Relaxed surfaces of BeSiN4Sc2 (P21)

Miller indices refer to the conventional cell with roughly a = 7.2 Å, b = 4.6 Å, c = 5.0 Å, beta = 90.3°. A slab's termination, or an adsorbate's site, needn't be the most stable one. Unless it was free, the lattice is the bulk crystal's, which may come from another functional.

A (101) slab (6 Be, 24 N, 12 Sc and 6 Si atoms), relaxed in r2SCAN with the first 20 atoms held:
48
Lattice="4.6561 0 0 0 8.7888 0 0 0 27.2016" pbc="T T F"
Sc 2.076 6.613 11.266
N 4.348 6.607 11.427
Be 4.646 2.933 11.613
N 1.673 3.085 11.678
Sc 2.06 1.107 12.139
N 4.339 1.062 12.122
N 3.995 4.05 12.852
Si 4.599 5.673 12.935
Si 2.271 3.941 13.002
N 1.667 5.563 13.085
Sc 4.388 8.507 13.798
N 2.011 8.552 13.815
N 4.001 6.528 14.259
Be 2.318 6.681 14.325
N 2.02 3.007 14.511
Sc 4.404 3 14.672
Sc 2.076 1.029 15.428
N 4.348 1.022 15.589
Be 4.646 6.137 15.775
N 1.673 6.29 15.841
N 1.644 8.453 7.582
Be 0.078 8.22 7.817
Sc 2.126 6.553 7.921
N 4.238 6.681 8.111
N 3.987 0.763 8.625
Si 2.255 0.655 8.78
N 1.674 2.287 8.905
Si 0.043 2.232 9.035
Sc 4.416 5.342 9.636
N 1.984 5.33 9.697
N 3.97 3.315 10.027
Be 2.282 3.491 10.087
N 2.053 8.608 10.391
Sc 4.374 8.523 10.548
Sc 2.056 4.329 16.402
N 4.359 4.318 16.393
N 3.983 7.24 16.984
Si 4.585 0.048 17.151
Si 2.28 7.091 17.181
N 1.652 8.712 17.3
N 2.002 2.773 17.986
Sc 4.429 2.773 18.032
Be 2.407 1.138 18.184
Sc 4.471 5.755 18.427
N 2.052 5.856 18.443
N 3.947 0.86 18.46
Sc 2.156 4.117 19.552
N 4.292 4.138 19.597

A (201) slab (8 Be, 32 N, 16 Sc and 8 Si atoms), relaxed in r2SCAN:
64
Lattice="4.6561 0 0 0 12.6952 0 0 0 25.2145" pbc="T T F"
N 1.924 1.06 7.724
Sc 4.486 1.135 7.749
N 1.631 4.39 7.785
N 1.902 10.3 7.8
Sc 4.502 10.293 7.802
Be 0.103 4.25 8.125
N 1.68 7.254 8.076
Si 0.058 7.231 8.242
N 3.984 5.73 8.446
Si 2.247 5.707 8.587
Be 2.257 8.806 8.715
N 3.971 8.6 8.776
Sc 2.095 12.038 8.828
Sc 2.098 2.754 8.889
N 4.325 2.809 8.919
N 4.367 12.104 9.004
N 1.658 8.934 10.347
N 2.047 5.502 10.402
Be 4.643 8.797 10.427
Sc 4.359 5.496 10.61
Si 4.603 11.819 10.763
N 2.003 2.249 11.026
Sc 4.405 2.188 10.985
N 1.664 11.759 11.001
N 3.982 10.237 11.148
Si 2.264 10.171 11.318
Sc 2.028 7.321 11.596
N 4.339 7.289 11.599
N 4.004 0.354 11.761
Be 2.308 0.582 11.835
Sc 2.062 4.013 12.035
N 4.358 4.081 12.201
N 2.03 9.577 13.014
Sc 4.391 9.645 13.18
Be 4.637 0.381 13.38
N 1.676 0.609 13.453
Sc 4.356 6.337 13.618
N 2.011 6.37 13.615
Si 4.592 3.488 13.896
N 1.654 3.421 14.067
N 3.992 1.899 14.213
N 4.331 11.409 14.189
Sc 2.077 11.47 14.23
Si 2.275 1.839 14.451
Sc 2.031 8.162 14.605
Be 2.315 4.861 14.788
N 4.375 8.156 14.813
N 3.986 4.724 14.867
N 2.039 1.554 16.21
N 1.997 10.849 16.295
Sc 4.426 10.905 16.325
Sc 4.423 1.62 16.387
N 1.643 5.059 16.438
Be 4.585 4.852 16.5
Si 4.575 7.952 16.628
N 1.656 7.928 16.769
Si 2.386 6.427 16.972
N 4.008 6.405 17.139
Be 2.431 9.408 17.09
Sc 2.174 3.366 17.413
N 4.23 3.359 17.414
N 3.959 9.268 17.43
Sc 2.158 12.524 17.466
N 4.252 12.598 17.491
